Relaxed surfaces of Sc6TcPd5 (Cmmm)

Miller indices refer to the conventional cell with roughly a = 4.6 Å, b = 13.8 Å, c = 6.5 Å. A slab's termination, or an adsorbate's site, needn't be the most stable one. Unless it was free, the lattice is the bulk crystal's, which may come from another functional.

A (010) slab (10 Pd, 12 Sc and 2 Tc atoms), relaxed in PBEsol:
24
Lattice="4.6044 0 0 0 6.4836 0 0 0 26.443" pbc="T T F"
Sc 2.302 1.571 7.512
Sc 2.302 4.913 7.512
Pd 0 0 7.656
Pd 0 3.242 7.679
Pd 2.302 3.242 9.736
Tc 2.302 0 9.761
Sc 0 1.586 9.787
Sc 0 4.897 9.787
Sc 2.302 1.607 12.018
Sc 2.302 4.876 12.018
Pd 0 0 12.116
Pd 0 3.242 12.139
Pd 2.302 0 14.327
Pd 2.302 3.242 14.304
Sc 0 1.607 14.425
Sc 0 4.876 14.425
Tc 0 0 16.683
Sc 2.302 1.586 16.656
Pd 0 3.242 16.707
Sc 2.302 4.897 16.656
Pd 2.302 0 18.787
Pd 2.302 3.242 18.765
Sc 0 1.571 18.931
Sc 0 4.913 18.931

A (100) slab (25 Pd, 30 Sc and 5 Tc atoms), relaxed in PBEsol:
60
Lattice="6.4836 0 0 0 13.7817 0 0 0 24.1087" pbc="T T F"
Sc 1.573 4.722 7.375
Sc 4.91 4.722 7.375
Sc 1.573 9.059 7.375
Sc 4.91 9.059 7.375
Sc 1.58 0 7.503
Sc 4.904 0 7.503
Pd 0 2.348 7.641
Pd 3.242 2.333 7.64
Pd 3.242 6.891 7.639
Pd 0 11.434 7.641
Pd 3.242 11.449 7.64
Tc 0 6.891 7.68
Tc 0 0 9.731
Pd 3.242 0 9.746
Sc 1.604 2.286 9.741
Sc 4.879 2.286 9.741
Pd 3.242 4.586 9.705
Pd 3.242 9.196 9.705
Sc 1.604 11.496 9.741
Sc 4.879 11.496 9.741
Pd 0 4.587 9.761
Sc 1.577 6.891 9.786
Sc 4.907 6.891 9.786
Pd 0 9.194 9.761
Sc 1.582 0 12.054
Sc 4.901 0 12.054
Pd 0 2.3 12.054
Pd 3.242 2.316 12.054
Sc 1.606 4.631 12.054
Sc 4.878 4.631 12.054
Tc 0 6.891 12.054
Pd 3.242 6.891 12.054
Sc 1.606 9.15 12.054
Sc 4.878 9.15 12.054
Pd 0 11.482 12.054
Pd 3.242 11.465 12.054
Pd 0 4.587 14.348
Sc 1.577 6.891 14.323
Sc 4.907 6.891 14.323
Pd 0 9.194 14.348
Tc 0 0 14.378
Pd 3.242 0 14.362
Sc 1.604 2.286 14.367
Sc 4.879 2.286 14.367
Pd 3.242 4.586 14.404
Pd 3.242 9.196 14.404
Sc 1.604 11.496 14.367
Sc 4.879 11.496 14.367
Tc 0 6.891 16.429
Pd 0 2.348 16.468
Pd 3.242 2.333 16.469
Pd 3.242 6.891 16.469
Pd 0 11.434 16.468
Pd 3.242 11.449 16.469
Sc 1.58 0 16.606
Sc 4.904 0 16.606
Sc 1.573 4.722 16.734
Sc 4.91 4.722 16.734
Sc 1.573 9.059 16.734
Sc 4.91 9.059 16.734

A (132) slab (25 Pd, 30 Sc and 5 Tc atoms), relaxed in PBEsol:
60
Lattice="9.7376 0 0 -3.2435 9.2013 0 0 0 24.1512" pbc="T T F"
Sc 3.382 1.163 7.417
Sc 7.487 2.625 7.412
Sc 6.509 5.77 7.421
Sc 5.29 8.837 7.408
Sc 2.134 4.271 7.537
Sc 1.165 7.318 7.522
Tc 5.999 0.422 7.726
Pd 0.556 1.909 7.663
Pd 4.862 3.497 7.685
Pd -0.568 4.974 7.661
Pd 3.826 6.515 7.663
Pd -1.635 8.09 7.675
Pd 7.016 4.259 9.743
Pd 5.972 7.27 9.729
Sc 1.07 0.413 9.793
Pd 8.143 1.155 9.783
Sc 5.434 1.893 9.782
Pd 2.703 2.678 9.753
Sc 0.007 3.456 9.789
Sc 4.284 5.011 9.798
Tc 1.627 5.761 9.772
Sc -1.029 6.517 9.756
Sc 3.235 8.07 9.791
Pd 0.528 8.836 9.792
Pd 4.89 3.449 12.046
Sc 2.12 4.2 12.034
Sc 1.095 7.254 12.048
Pd 5.936 0.39 12.106
Sc 3.187 1.169 12.083
Tc 0.544 1.92 12.076
Sc 7.639 2.671 12.068
Pd -0.549 4.993 12.074
Sc 6.488 5.787 12.103
Pd 3.791 6.521 12.076
Pd -1.606 8.048 12.078
Sc 5.462 8.841 12.117
Sc 1.081 0.384 14.362
Pd 8.124 1.162 14.398
Sc 5.392 1.947 14.369
Pd 2.683 2.684 14.368
Sc 0.019 3.426 14.358
Pd 7.055 4.205 14.359
Sc 4.348 4.971 14.36
Pd 1.611 5.771 14.422
Sc -1.126 6.524 14.396
Tc 5.955 7.28 14.38
Sc 3.299 8.03 14.353
Pd 0.567 8.782 14.408
Tc 4.827 3.418 16.426
Pd 5.964 0.343 16.466
Pd 0.532 1.93 16.488
Pd -0.52 4.951 16.476
Pd 3.757 6.526 16.488
Pd -1.587 8.067 16.491
Sc 6.418 5.723 16.629
Sc 5.449 8.77 16.614
Sc 3.34 1.215 16.739
Sc 7.444 2.677 16.734
Sc 2.293 4.204 16.743
Sc 1.074 7.271 16.731

A (021) slab (15 Pd, 18 Sc and 3 Tc atoms), relaxed in PBEsol with the first 14 atoms held:
36
Lattice="4.6044 0 0 -2.3022 9.4615 0 0 0 28.6379" pbc="T T F"
Pd 0 6.125 11.744
Sc 0 3.357 12.172
Pd 0 0.527 12.559
Sc 2.302 7.183 12.951
Tc 2.302 4.443 13.326
Sc 2.302 1.703 13.701
Pd 0 8.358 14.093
Sc 0 5.529 14.481
Pd 0 2.761 14.909
Sc 2.302 9.427 15.336
Pd 2.302 6.664 15.687
Sc 2.302 3.902 16.038
Pd 2.302 1.106 16.466
Sc 0 7.8 16.894
Sc 2.302 8.58 7.544
Pd 2.302 5.555 8.093
Sc 2.302 2.553 8.188
Tc 0 9.424 8.761
Sc 0 6.68 8.899
Pd 0 3.821 9.38
Sc 0 1.083 9.818
Pd 2.302 7.752 10.182
Sc 2.302 4.961 10.594
Pd 2.302 2.236 10.954
Sc 0 8.885 11.322
Pd 0 4.959 17.344
Sc 0 2.207 17.656
Tc 2.302 8.879 18.036
Sc 2.302 6.143 18.382
Pd 2.302 3.379 18.868
Sc 2.302 0.582 19.185
Pd 0 7.259 19.574
Pd 0 1.626 20.145
Sc 0 4.449 20.132
Sc 2.302 8.339 20.625
Pd 2.302 5.657 20.847
